Relaxed point defects in BiLa3O6 (C2/c)

Each is one defect in a periodic cell, named by the atoms that it adds and removes. Nearby atoms may have rearranged, and its site needn't be the most stable one. Unless it was free, the lattice is the bulk crystal's, which may come from another functional.

One O vacancy (Bi8La24O47, charge +2), loosely relaxed in r2SCAN:
79
Lattice="-4.5731 8.2583 -6.6123 -4.5731 -8.2583 -6.6123 -13.8982 0 0.1266" pbc="T T T"
O -19.5 0.998 -12.21
O -11.058 2.888 -10.856
O -13.931 1.067 -10.781
O -14.239 -2.938 -10.619
O -17.979 -0.967 -10.593
O -17.843 3.012 -10.632
Bi -8.482 -1.46 -10.066
La -15.684 -1.032 -9.952
La -15.594 2.944 -9.899
La -8.604 3.512 -9.882
La -12.06 -3.458 -9.828
La -19.01 -2.93 -9.743
La -18.947 1.059 -9.682
Bi -12.187 1.533 -9.745
O -6.39 3.012 -9.161
O -16.732 -3.005 -9.073
O -9.602 -2.875 -9.019
O -6.776 -1.006 -8.99
O -16.653 1.004 -9.044
O -9.966 5.262 -8.966
O -20.046 -5.206 -8.895
O -13.032 3.192 -8.82
O -15.691 -5.189 -7.487
O -15.088 -1.026 -7.491
O -8.64 3.158 -7.477
O -8.546 -5.308 -7.362
O -12.204 -2.843 -7.445
O -5.236 1.009 -7.396
O -19.077 5.422 -7.392
O -12.216 -7.235 -7.334
O -19.025 -3.01 -7.317
O -15.443 2.887 -7.208
La -9.93 -7.231 -6.688
Bi -9.722 1.598 -6.693
Bi -16.672 -6.772 -6.629
La -6.334 -4.822 -6.64
La -9.769 -3.489 -6.637
La -16.849 0.981 -6.604
La -6.257 2.965 -6.556
La -13.263 -5.251 -6.517
La -16.759 -2.955 -6.518
La -6.204 -1.017 -6.539
La -16.643 4.734 -6.528
La -9.551 5.36 -6.502
Bi -6.299 6.861 -6.518
Bi -13.369 -1.447 -6.414
La -13.352 3.285 -6.432
La -13.308 7.412 -6.344
O -7.545 -3.013 -5.852
O -14.287 5.206 -5.858
O -11.024 7.076 -5.901
O -10.984 -5.264 -5.774
O -17.847 -1.024 -5.705
O -17.889 3 -5.696
O -10.864 3.1 -5.741
O -14.35 -3.031 -5.552
O -8.081 1.065 -5.577
O -7.266 5.3 -5.577
O -17.788 -5.393 -5.543
O -9.944 -3.007 -4.301
O -13.342 2.567 -4.158
O -16.785 5.233 -4.191
O -6.43 -0.98 -4.139
O -16.32 0.946 -4.096
O -6.297 2.991 -4.068
O -2.845 -2.984 -4.026
La -7.508 -2.947 -3.477
La -4.171 -1.023 -3.395
La -4.023 2.928 -3.328
La -10.913 3.497 -3.261
La -14.503 -3.472 -3.177
Bi -10.825 -1.503 -3.227
La -7.392 1.048 -3.16
Bi -14.595 1.347 -3.027
O -5.146 0.984 -2.465
O -8.745 3.011 -2.493
O -11.978 -2.974 -2.311
O -9.055 -1.344 -2.142
O -3.5 -1.029 -0.92

One La vacancy (Bi8La23O48, charge -3), loosely relaxed in r2SCAN:
79
Lattice="-4.5731 8.2583 -6.6123 -4.5731 -8.2583 -6.6123 -13.8982 0 0.1266" pbc="T T T"
O -15.507 -0.915 -12.301
O -19.513 0.924 -12.227
O -13.888 1.028 -10.7
O -10.958 2.758 -10.699
O -17.928 2.939 -10.67
O -17.916 -0.961 -10.569
Bi -8.332 -1.773 -10.284
O -7.297 -3.532 -10.099
La -12.093 -3.481 -9.976
La -15.653 -0.994 -9.905
La -18.876 -2.992 -9.82
La -8.493 3.451 -9.812
La -18.994 1.015 -9.717
La -15.673 2.932 -9.743
Bi -12.311 1.681 -9.524
O -13.283 3.46 -9.15
O -16.634 -2.99 -9.027
O -9.835 -2.543 -9.046
O -6.942 -0.851 -9.046
O -16.746 0.998 -9.027
O -6.302 3.146 -8.956
O -12.319 -2.978 -7.607
O -15.071 -1.078 -7.479
O -15.711 -5.214 -7.448
O -8.498 -5.222 -7.419
O -5.142 -3.138 -7.366
O -5.276 0.873 -7.446
O -8.893 3.027 -7.418
O -12.197 -7.212 -7.31
O -15.118 2.461 -7.322
O -11.962 5.247 -7.293
La -9.775 -3.315 -6.672
Bi -9.71 1.248 -6.657
Bi -6.43 7.156 -6.674
La -9.922 -7.154 -6.625
Bi -16.724 -6.839 -6.631
La -16.848 1.064 -6.582
La -9.742 5.431 -6.593
La -13.267 -5.284 -6.489
La -6.347 -4.916 -6.505
La -16.698 -2.957 -6.503
Bi -13.247 -1.467 -6.496
La -6.187 -1.093 -6.488
La -6.314 2.803 -6.502
La -13.373 3.475 -6.429
La -13.178 7.206 -6.373
O -6.99 5.251 -5.907
O -10.936 -5.066 -5.686
O -7.649 -3.037 -5.665
O -17.779 -1.027 -5.686
O -4.154 2.798 -5.748
O -7.917 0.959 -5.621
O -14.293 5.279 -5.584
O -3.823 -5.517 -5.512
O -14.253 -3.009 -5.54
O -11.021 2.351 -5.454
O -10.586 -1.48 -5.285
O -9.69 5.209 -4.156
O -6.257 -0.983 -4.118
O -16.665 -3.073 -4.028
O -6.341 2.966 -4.003
O -16.323 1.021 -3.922
O -13.564 2.926 -3.843
La -3.977 -1.03 -3.364
La -4.048 2.771 -3.392
Bi -10.984 -1.118 -3.288
La -14.427 -3.382 -3.208
La -7.348 -2.865 -3.191
Bi -14.37 1.039 -3.163
La -10.944 3.42 -3.239
La -7.401 0.971 -3.138
O -11.844 -2.973 -2.875
O -8.779 2.947 -2.558
O -5.094 -2.956 -2.456
O -9.021 -1.171 -2.516
O -5.18 0.917 -2.409
O -15.148 -1.494 -1.871
O -14.818 1.724 -1.275
O -3.825 -0.833 -0.648

One Bi vacancy (Bi7La24O48, charge -3), loosely relaxed in r2SCAN:
79
Lattice="-4.5731 8.2583 -6.6123 -4.5731 -8.2583 -6.6123 -13.8982 0 0.1266" pbc="T T T"
O -15.494 -0.98 -12.358
O -19.494 0.984 -12.211
O -13.846 0.983 -10.822
O -11.02 2.743 -10.8
O -17.945 -1.024 -10.623
O -17.82 2.992 -10.638
O -14.22 -2.906 -10.506
Bi -8.476 -1.426 -10.039
La -15.647 -1.044 -9.977
La -15.566 2.935 -9.868
La -12.072 -3.42 -9.815
La -19.004 -2.962 -9.772
La -18.887 1.005 -9.72
Bi -12.161 1.408 -9.698
La -8.6 3.408 -9.73
O -16.591 0.981 -9.075
O -20.235 2.92 -9.061
O -16.753 -3.017 -9.045
O -6.737 -1.032 -9.005
O -9.646 -2.706 -8.906
O -13.138 3.023 -8.907
O -20.076 -5.253 -8.818
O -15.694 -5.215 -7.48
O -15.072 -1.012 -7.465
O -8.545 3.38 -7.462
O -12.186 5.356 -7.473
O -19.095 5.62 -7.472
O -8.545 -5.287 -7.356
O -12.191 -2.806 -7.405
O -19.014 0.932 -7.372
O -19.006 -3.064 -7.281
O -15.539 2.986 -7.331
La -9.913 -7.278 -6.708
Bi -16.654 -6.818 -6.644
La -6.346 -4.804 -6.562
La -9.74 -3.494 -6.584
La -16.828 1.011 -6.628
La -6.48 2.795 -6.565
La -9.831 5.135 -6.577
La -13.245 -5.35 -6.55
La -16.788 -2.984 -6.512
La -6.252 -0.945 -6.455
La -13.23 3.503 -6.513
La -16.733 4.737 -6.512
Bi -6.368 6.926 -6.481
Bi -13.379 -1.446 -6.368
La -13.175 7.241 -6.445
O -10.979 -5.281 -5.784
O -7.567 -3.023 -5.826
O -17.824 -1.026 -5.676
O -7.45 0.938 -5.664
O -17.899 2.952 -5.67
O -14.541 5.252 -5.726
O -14.342 -3.061 -5.55
O -11.092 3.44 -5.613
O -17.801 -5.476 -5.549
O -7.271 5.361 -5.535
O -9.948 -3.04 -4.223
O -3.009 5.175 -4.242
O -16.253 0.945 -4.13
O -13.422 2.71 -4.129
O -2.805 -3.053 -4.036
O -6.418 -1.069 -4.011
O -6.278 3.074 -3.992
Bi -10.962 -1.464 -3.378
La -4.149 -1.092 -3.388
La -4.03 2.897 -3.354
La -7.385 1.042 -3.297
La -10.911 3.496 -3.333
La -14.521 -3.518 -3.168
La -7.512 -2.946 -3.231
Bi -14.557 1.38 -3.034
O -5.269 -3.032 -2.491
O -5.121 0.972 -2.53
O -8.72 3.013 -2.478
O -12.027 -2.9 -2.309
O -9.281 -0.929 -2.322
O -3.494 -0.914 -0.967
O -7.612 0.984 -0.749

One Bi vacancy (Bi7La24O48, charge -2, atomic moments summing to 0.8 μB), loosely relaxed in r2SCAN:
79
Lattice="-4.5731 8.2583 -6.6123 -4.5731 -8.2583 -6.6123 -13.8982 0 0.1266" pbc="T T T"
O -15.484 -0.987 -12.353
O -19.491 0.99 -12.194
O -13.823 0.975 -10.803
O -10.995 2.754 -10.787
O -17.943 -1.016 -10.613
O -17.828 3.002 -10.639
O -14.211 -2.909 -10.514
Bi -8.471 -1.444 -10.055
La -15.644 -1.042 -9.966
La -15.57 2.952 -9.857
La -12.071 -3.44 -9.839
La -18.995 -2.974 -9.795
La -18.887 1.016 -9.715
Bi -12.155 1.444 -9.67
La -8.583 3.424 -9.739
O -16.607 0.992 -9.062
O -16.748 -3.021 -9.041
O -6.719 -1.063 -9.021
O -20.214 2.964 -9.016
O -9.662 -2.71 -8.924
O -13.15 3.086 -8.942
O -20.067 -5.262 -8.822
O -15.679 -5.203 -7.461
O -15.071 -1.016 -7.463
O -5.171 0.931 -7.459
O -12.178 5.375 -7.487
O -19.073 5.611 -7.454
O -8.537 -5.293 -7.366
O -12.201 -2.857 -7.419
O -8.574 3.236 -7.418
O -19 -3.076 -7.277
O -15.528 2.974 -7.308
La -9.893 -7.28 -6.674
Bi -16.645 -6.808 -6.628
La -6.335 -4.834 -6.56
La -9.731 -3.498 -6.593
La -16.841 1.017 -6.627
La -6.432 2.862 -6.578
La -9.834 5.146 -6.568
La -13.235 -5.314 -6.522
La -16.758 -2.995 -6.506
La -6.187 -1.055 -6.545
La -13.233 3.517 -6.53
La -16.721 4.737 -6.511
Bi -6.381 6.895 -6.467
Bi -13.352 -1.446 -6.4
La -13.169 7.239 -6.432
O -10.96 -5.276 -5.762
O -7.535 -3.044 -5.833
O -4.03 2.96 -5.816
O -17.821 -1.041 -5.7
O -7.713 0.884 -5.722
O -14.535 5.261 -5.722
O -11.101 3.491 -5.606
O -7.274 5.278 -5.59
O -17.776 -5.464 -5.512
O -14.325 -3.036 -5.539
O -9.93 -2.997 -4.242
O -3.01 5.143 -4.235
O -6.462 -0.962 -4.12
O -16.299 0.963 -4.118
O -13.422 2.693 -4.149
O -2.797 -3.034 -4.026
O -6.305 3.009 -4.022
Bi -10.961 -1.447 -3.371
La -4.155 -1.066 -3.407
La -4.035 2.881 -3.344
La -10.92 3.499 -3.322
La -14.502 -3.489 -3.163
La -7.523 -2.918 -3.247
La -7.413 1.061 -3.154
Bi -14.566 1.368 -3.051
O -5.269 -3.006 -2.526
O -5.147 0.964 -2.49
O -8.722 3.005 -2.471
O -11.994 -2.923 -2.314
O -9.274 -0.895 -2.319
O -3.478 -0.917 -0.983
O -7.602 0.999 -0.738

One interstitial O atom (Bi8La24O49, charge -2), loosely relaxed in r2SCAN:
81
Lattice="-4.5731 8.2583 -6.6123 -4.5731 -8.2583 -6.6123 -13.8982 0 0.1266" pbc="T T T"
O -19.57 0.997 -12.134
O -11.036 2.814 -10.863
O -13.862 0.962 -10.825
O -14.288 -2.998 -10.633
O -17.92 -0.986 -10.648
O -17.811 3.029 -10.609
Bi -8.509 -1.381 -10.031
La -15.648 -1.028 -9.963
La -15.54 2.928 -9.859
La -8.542 3.448 -9.943
La -12.096 -3.5 -9.839
La -18.973 -3.018 -9.802
Bi -12.128 1.408 -9.783
La -18.88 1.026 -9.667
O -6.35 2.994 -9.146
O -16.706 -2.944 -8.996
O -16.597 0.983 -9.023
O -9.701 -2.688 -8.936
O -6.822 -0.943 -8.926
O -13.095 2.966 -8.877
O -15.055 -1.108 -7.557
O -8.727 3.004 -7.558
O -5.269 5.456 -7.52
O -8.549 -5.267 -7.406
O -15.632 -5.137 -7.413
O -12.221 -2.964 -7.437
O -5.201 0.994 -7.386
O -15.579 3.137 -7.445
O -12.212 -7.265 -7.302
O -19 -3.02 -7.288
O -12.083 5.206 -7.346
La -9.918 -7.253 -6.678
Bi -16.629 -6.783 -6.68
La -6.327 -4.816 -6.692
Bi -9.689 1.413 -6.686
La -9.748 -3.479 -6.595
La -6.258 2.908 -6.56
La -9.839 5.251 -6.608
La -13.213 -5.258 -6.508
La -16.698 -2.892 -6.547
Bi -13.311 -1.346 -6.48
La -6.171 -1.041 -6.493
La -16.679 1.043 -6.549
La -16.728 4.858 -6.533
Bi -6.445 6.804 -6.456
La -13.381 3.33 -6.448
La -13.164 7.175 -6.433
O -7.542 -3.032 -5.858
O -10.948 -5.271 -5.768
O -10.879 7.227 -5.798
O -17.786 -0.999 -5.714
O -17.868 3.023 -5.71
O -14.543 5.239 -5.749
O -17.823 -5.48 -5.59
O -7.967 0.97 -5.628
O -14.29 1.106 -5.613
O -10.812 2.78 -5.602
O -7.365 5.174 -5.627
O -14.277 -2.871 -5.467
O -3.01 5.255 -4.255
O -9.92 -3.079 -4.184
O -6.418 -1.035 -4.07
O -6.307 2.975 -4.075
O -13.266 3.185 -3.981
O -16.687 -3.015 -3.938
O -16.572 0.961 -3.92
Bi -14.511 1.446 -3.5
Bi -10.857 -1.41 -3.427
La -4.13 -1.012 -3.404
La -3.991 2.866 -3.314
La -14.475 -3.443 -3.171
La -7.479 -2.999 -3.228
La -10.955 3.51 -3.221
La -7.418 1.006 -3.138
O -5.232 -3.066 -2.493
O -8.725 2.97 -2.47
O -5.199 0.95 -2.433
O -15.499 3.053 -2.375
O -12.092 -2.637 -2.308
O -9.162 -0.996 -2.313
O -3.591 -1.05 -0.913

One interstitial La atom (Bi8La25O48, charge +3), loosely relaxed in r2SCAN:
81
Lattice="-4.5731 8.2583 -6.6123 -4.5731 -8.2583 -6.6123 -13.8982 0 0.1266" pbc="T T T"
O -15.455 -1 -12.307
O -19.461 0.981 -12.192
O -13.825 1.026 -10.866
O -10.909 2.815 -10.76
O -14.29 -3.061 -10.699
O -17.779 2.96 -10.634
O -17.924 -1.067 -10.532
O -21.18 -2.575 -10.426
La -12.107 -3.525 -9.99
La -15.613 -1.128 -9.879
La -8.431 3.477 -9.92
La -18.873 -3.196 -9.844
La -18.786 1.087 -9.783
Bi -12.11 1.39 -9.784
La -15.526 2.864 -9.846
Bi -8.802 -1.467 -9.717
O -9.746 -3.254 -9.23
O -16.549 0.989 -9.064
O -20.143 3.036 -9.053
O -16.648 -3.147 -9.045
O -13.074 3.025 -8.928
O -20.054 -5.302 -8.8
O -12.19 -2.702 -7.699
O -8.287 -1.036 -7.724
O -15.698 -5.361 -7.553
O -5.174 -3.04 -7.459
O -19.015 5.467 -7.452
O -8.561 -5.335 -7.415
O -15.145 -1.054 -7.443
O -8.553 3.084 -7.44
O -12.095 5.336 -7.382
O -19.042 0.985 -7.34
O -15.5 3.003 -7.304
La -9.983 -3.623 -6.828
Bi -9.955 1.744 -6.79
La -9.874 -7.299 -6.66
La -5.885 -1.037 -6.682
Bi -16.687 -6.863 -6.566
La -6.442 -4.806 -6.554
La -16.616 -3.027 -6.571
La -16.702 1.023 -6.625
La -6.148 3.117 -6.647
La -13.304 3.469 -6.555
La -13.322 -5.394 -6.541
Bi -13.293 -1.46 -6.453
La -16.645 4.842 -6.471
La -9.766 5.375 -6.543
Bi -6.307 6.878 -6.547
La -13.138 7.211 -6.32
O -10.996 -5.285 -5.787
O -17.692 -1.041 -5.751
O -10.976 3.241 -5.82
O -14.232 -3.152 -5.677
O -17.816 3.104 -5.653
O -14.479 5.223 -5.719
O -7.275 5.268 -5.712
O -17.732 -5.37 -5.555
O -7.925 -3.216 -5.54
La -8.812 -1.053 -5.355
O -11.012 -1.829 -5.03
O -8.998 1.238 -5.012
O -6.577 -0.937 -4.375
O -13.384 2.741 -4.157
O -6.344 2.852 -4.242
O -16.264 0.944 -4.126
O -16.587 -2.974 -3.952
La -4.052 -1.023 -3.443
La -14.371 -3.454 -3.262
La -4.041 2.839 -3.325
La -10.85 3.345 -3.316
La -7.318 -3.153 -3.076
La -7.386 1.078 -3.072
Bi -14.528 1.357 -3.063
Bi -11.213 -1.214 -3.031
O -9.128 -1.268 -2.85
O -5.139 -2.969 -2.512
O -5.114 0.917 -2.503
O -11.805 -3.077 -2.376
O -8.673 3.003 -2.387
O -3.457 -0.947 -0.992
O -7.625 0.895 -0.73

One interstitial Bi atom (Bi9La24O48, charge +5), loosely relaxed in r2SCAN:
81
Lattice="-4.5731 8.2583 -6.6123 -4.5731 -8.2583 -6.6123 -13.8982 0 0.1266" pbc="T T T"
O -19.44 0.997 -12.162
O -13.93 0.994 -10.824
O -10.991 2.607 -10.821
O -14.198 -3.008 -10.633
O -17.906 -0.996 -10.616
O -17.855 2.984 -10.629
Bi -8.479 -1.309 -9.995
La -15.585 -1.033 -9.973
La -15.582 3.008 -9.887
La -8.609 3.23 -9.937
La -12.064 -3.457 -9.788
La -18.88 -2.953 -9.828
La -18.886 1.008 -9.808
Bi -12.229 1.359 -9.698
O -6.357 2.965 -9.114
O -13.229 -5.187 -8.955
O -16.648 -2.942 -8.976
O -6.669 -1.077 -8.99
O -16.672 0.978 -9.021
O -9.522 -2.753 -8.877
O -13.13 3.055 -8.926
O -14.919 -1.003 -7.558
O -5.375 5.514 -7.627
O -15.674 -5.215 -7.458
O -8.542 -5.295 -7.384
O -12.106 -2.892 -7.433
O -15.571 3.067 -7.416
O -12.151 5.317 -7.395
O -8.697 2.971 -7.299
O -18.939 -3.185 -7.206
La -16.26 0.936 -6.761
La -6.483 3.394 -6.794
Bi -16.575 -6.903 -6.668
O -6.204 1.02 -6.736
La -9.914 -7.254 -6.566
La -6.291 -5.033 -6.559
La -16.613 -3.107 -6.633
La -6.288 -1.414 -6.637
La -16.736 4.798 -6.587
La -13.217 -5.251 -6.488
La -9.761 -3.473 -6.499
Bi -10.04 1.547 -6.475
La -13.38 3.451 -6.483
La -9.921 5.307 -6.548
Bi -6.42 6.959 -6.513
Bi -13.235 -1.409 -6.409
La -13.216 7.226 -6.4
O -11.06 3.214 -5.83
O -10.896 7.264 -5.757
O -10.945 -5.275 -5.746
O -7.449 -3.165 -5.706
O -3.991 -0.582 -5.74
O -3.965 2.653 -5.728
O -14.604 5.254 -5.749
O -17.799 -5.634 -5.554
O -14.299 -3.001 -5.589
O -7.205 5.355 -5.489
O -14.478 1.107 -5.281
Bi -5.171 1.071 -4.943
O -9.751 1.119 -4.472
O -3.109 5.343 -4.394
O -9.93 -2.995 -4.179
O -6.374 2.659 -4.163
O -16.776 -3.162 -4.054
O -6.348 -0.589 -4.149
O -13.171 3.222 -3.942
La -14.465 -3.473 -3.264
Bi -10.99 -1.407 -3.349
La -4.044 -1.412 -3.253
Bi -14.171 1.547 -3.285
La -10.847 3.449 -3.283
La -7.614 -3.093 -3.131
O -4.153 1.018 -3.142
La -3.84 3.384 -3.092
La -7.965 0.939 -2.997
O -5.29 -3.184 -2.56
O -15.526 2.953 -2.454
O -12.115 -2.897 -2.331
O -9.298 -1.009 -2.207
O -3.662 -1.081 -0.899
O -7.556 0.977 -0.739

One interstitial Bi atom (Bi9La24O48, charge +3), loosely relaxed in r2SCAN:
81
Lattice="-4.5731 8.2583 -6.6123 -4.5731 -8.2583 -6.6123 -13.8982 0 0.1266" pbc="T T T"
O -13.907 1.131 -10.957
O -11.063 2.84 -10.802
O -14.347 -2.825 -10.713
O -17.792 -0.681 -10.679
Bi -8.444 -1.414 -10.247
La -15.568 3.134 -10.225
La -12.191 -3.428 -9.995
La -15.493 -0.773 -9.967
La -8.63 3.512 -9.905
La -18.869 1.313 -9.791
Bi -12.269 1.504 -9.759
La -18.827 -2.339 -9.53
O -9.555 -2.963 -9.363
O -6.343 3.161 -9.101
O -16.602 1.364 -8.977
O -13.306 3.135 -8.966
O -6.975 -0.97 -8.886
O -16.385 5.184 -8.86
O -16.607 -2.568 -8.807
O -8.483 -5.217 -7.612
O -15.816 -5.12 -7.558
O -12.161 -2.726 -7.642
O -14.709 -0.472 -7.608
O -8.879 2.938 -7.601
O -5.177 -3.155 -7.472
O -5.233 0.937 -7.509
O -19.016 5.907 -7.504
O -12.262 -7.187 -7.396
O -12.219 5.269 -7.257
La -9.903 -7.152 -6.798
La -9.694 -3.372 -6.801
Bi -16.715 -6.765 -6.664
La -13.347 -5.176 -6.668
Bi -9.78 1.326 -6.703
La -6.321 -4.98 -6.596
La -16.89 0.953 -6.65
La -6.486 2.813 -6.642
La -12.944 3.296 -6.609
La -17.007 4.795 -6.626
La -9.81 5.425 -6.638
Bi -13.213 -1.321 -6.468
La -6.302 -1.07 -6.48
La -13.097 7.429 -6.475
La -16.796 -3.026 -6.432
Bi -6.513 6.939 -6.425
O -15.286 2.989 -6.173
O -10.96 -5.12 -5.974
O -4.171 3.046 -5.896
O -7.388 5.127 -5.853
O -10.867 7.387 -5.875
O -7.568 -3.081 -5.825
O -14.888 -7.111 -5.657
O -14.397 -2.855 -5.696
O -17.885 -0.998 -5.735
O -8.001 0.905 -5.742
O -17.747 -5.339 -5.509
O -10.835 2.726 -5.547
O -16.398 5.591 -4.517
O -10.039 -2.834 -4.444
O -13.338 4.278 -4.44
O -13.292 -5.056 -4.171
O -6.503 2.94 -4.171
O -6.544 -0.989 -4.116
Bi -15.053 3.015 -4.073
O -2.83 -2.912 -4.029
O -13.58 1.475 -3.991
O -16.43 0.989 -3.881
La -4.299 -1.021 -3.414
La -4.369 2.863 -3.379
La -14.547 -3.332 -3.264
La -7.595 -2.926 -3.342
Bi -10.979 -1.422 -3.287
La -11.093 3.718 -3.251
La -7.615 1.029 -3.214
Bi -14.763 0.146 -2.838
O -8.871 3.099 -2.553
O -5.344 -2.987 -2.497
O -5.343 0.996 -2.543
O -9.191 -1.008 -2.33
O -0.957 1.365 -1.339
O -3.625 -0.955 -0.981

One interstitial Bi atom (Bi9La24O48, charge +4, atomic moments summing to 0.9 μB), loosely relaxed in r2SCAN:
81
Lattice="-4.5731 8.2583 -6.6123 -4.5731 -8.2583 -6.6123 -13.8982 0 0.1266" pbc="T T T"
O -15.477 -1.011 -12.347
O -19.468 0.963 -12.208
O -13.897 0.964 -10.774
O -10.954 2.557 -10.825
O -17.843 2.975 -10.666
O -14.176 -3.024 -10.625
O -17.893 -1.017 -10.631
Bi -8.431 -1.31 -10.014
La -15.574 -1.068 -9.965
La -8.64 3.285 -9.956
La -18.845 0.988 -9.889
La -15.567 3.02 -9.865
La -12.042 -3.465 -9.768
La -18.879 -2.997 -9.821
Bi -12.204 1.39 -9.645
O -6.349 2.901 -9.152
O -13.225 -5.194 -8.98
O -16.672 -2.969 -9
O -6.636 -0.968 -9
O -16.639 0.981 -9.043
O -13.119 3.108 -8.955
O -9.42 -2.681 -8.788
O -5.496 5.569 -7.736
O -14.984 -1.047 -7.533
O -8.75 3.115 -7.489
O -8.535 -5.347 -7.352
O -15.641 -5.17 -7.449
O -12.108 -2.897 -7.431
O -15.512 3.042 -7.394
O -12.117 5.27 -7.352
O -5.111 -3.134 -7.343
La -6.541 3.371 -6.89
La -16.316 0.94 -6.755
Bi -16.583 -6.854 -6.723
La -16.66 -3.052 -6.666
La -6.392 -1.35 -6.627
La -16.706 4.762 -6.607
La -9.902 5.25 -6.562
La -9.944 -7.277 -6.489
La -13.218 -5.247 -6.513
La -6.273 -4.997 -6.546
La -9.77 -3.479 -6.486
La -13.3 3.371 -6.454
Bi -6.46 6.952 -6.509
Bi -13.257 -1.397 -6.42
Bi -9.667 1.453 -6.356
La -13.201 7.181 -6.397
O -18.141 2.709 -6.122
O -7.377 1.109 -6.001
O -18.096 -0.615 -5.947
O -10.908 3.116 -5.825
O -10.941 -5.28 -5.715
O -7.455 -3.124 -5.678
O -14.564 5.179 -5.726
O -17.803 -5.589 -5.607
O -14.296 -2.988 -5.584
O -7.21 5.29 -5.529
O -14.436 1.09 -5.384
Bi -5.227 1.135 -4.969
O -3.074 5.286 -4.357
O -9.911 1.04 -4.262
O -9.954 -2.934 -4.213
O -16.764 -3.104 -4.074
O -6.183 -0.616 -3.877
O -13.179 3.112 -3.913
O -3.457 1.058 -3.762
O -6.083 2.713 -3.673
La -14.454 -3.485 -3.285
Bi -10.977 -1.365 -3.311
La -3.974 -1.336 -3.258
Bi -14.318 1.475 -3.337
La -10.841 3.392 -3.316
La -7.596 -3.006 -3.094
La -7.948 0.936 -3.015
La -3.806 3.348 -3.013
O -5.279 -3.119 -2.593
O -15.46 2.998 -2.365
O -12.105 -2.925 -2.317
O -9.229 -1.081 -2.206
O -3.702 -0.988 -0.879
O -7.578 0.968 -0.722

O in place of one La atom (Bi8La23O49, charge +1, atomic moments summing to 1.7 μB), loosely relaxed in r2SCAN:
80
Lattice="-4.5731 8.2583 -6.6123 -4.5731 -8.2583 -6.6123 -13.8982 0 0.1266" pbc="T T T"
O -15.48 -0.921 -12.365
O -19.537 0.923 -12.21
O -13.923 1.073 -10.805
O -17.915 2.949 -10.745
O -14.242 -2.906 -10.618
O -17.921 -1.028 -10.622
O -11.17 2.908 -10.634
Bi -8.247 -1.698 -10.25
O -7.296 -3.521 -10.227
La -15.549 -0.959 -9.96
La -15.679 3.104 -10.049
La -11.973 -3.444 -9.911
La -8.629 3.43 -9.88
La -18.997 1.031 -9.724
La -18.894 -3.025 -9.604
Bi -12.343 1.524 -9.564
O -6.421 2.889 -9.168
O -9.749 -2.424 -9
O -6.733 -0.929 -9.014
O -16.677 1.045 -9.049
O -16.589 -2.9 -8.889
O -13.432 3.075 -8.722
O -5.705 5.412 -7.813
O -15.687 -5.267 -7.481
O -12.24 -2.924 -7.503
O -14.818 -0.676 -7.537
O -8.753 3.13 -7.463
O -8.564 -5.21 -7.442
O -5.14 -3.153 -7.34
O -5.166 1.087 -7.29
O -12.076 5.3 -7.339
O -15.74 3.286 -7.111
La -9.892 -7.202 -6.673
La -9.72 -3.375 -6.685
La -16.804 0.801 -6.701
Bi -9.746 1.509 -6.656
La -6.386 3.042 -6.676
Bi -16.69 -6.874 -6.644
La -13.249 -5.256 -6.595
La -9.778 5.406 -6.576
Bi -6.447 6.843 -6.563
La -6.373 -4.904 -6.477
La -6.222 -1.064 -6.511
O -16.722 4.061 -6.532
La -13.156 7.362 -6.515
La -16.782 -3.126 -6.447
Bi -13.256 -1.453 -6.422
La -13.259 3.674 -6.378
O -17.662 3.297 -5.941
O -10.979 -5.171 -5.801
O -7.553 -2.995 -5.837
O -14.404 -2.983 -5.657
O -17.81 -1.053 -5.746
O -8.001 1.085 -5.634
O -10.953 2.888 -5.612
O -7.338 5.229 -5.616
O -17.795 -5.487 -5.511
O -14.168 5.496 -5.382
O -9.897 -2.956 -4.324
O -16.192 1.164 -4.302
O -6.072 3.003 -4.159
O -2.866 -3.07 -4.094
O -6.414 -1.009 -4.118
O -13.458 3.012 -3.932
Bi -10.909 -1.415 -3.401
La -4.174 -1.122 -3.377
La -7.551 -2.931 -3.258
Bi -14.375 1.237 -3.267
La -14.503 -3.489 -3.244
La -7.341 1.06 -3.22
La -3.861 2.728 -3.206
La -10.861 3.556 -3.204
O -12.152 -2.909 -2.678
O -8.671 3.02 -2.573
O -5.252 -2.995 -2.488
O -5.118 0.896 -2.463
O -9.158 -1.063 -2.3
O -1.413 2.166 -1.851
O -3.713 -0.991 -0.831
O -7.573 1.066 -0.793
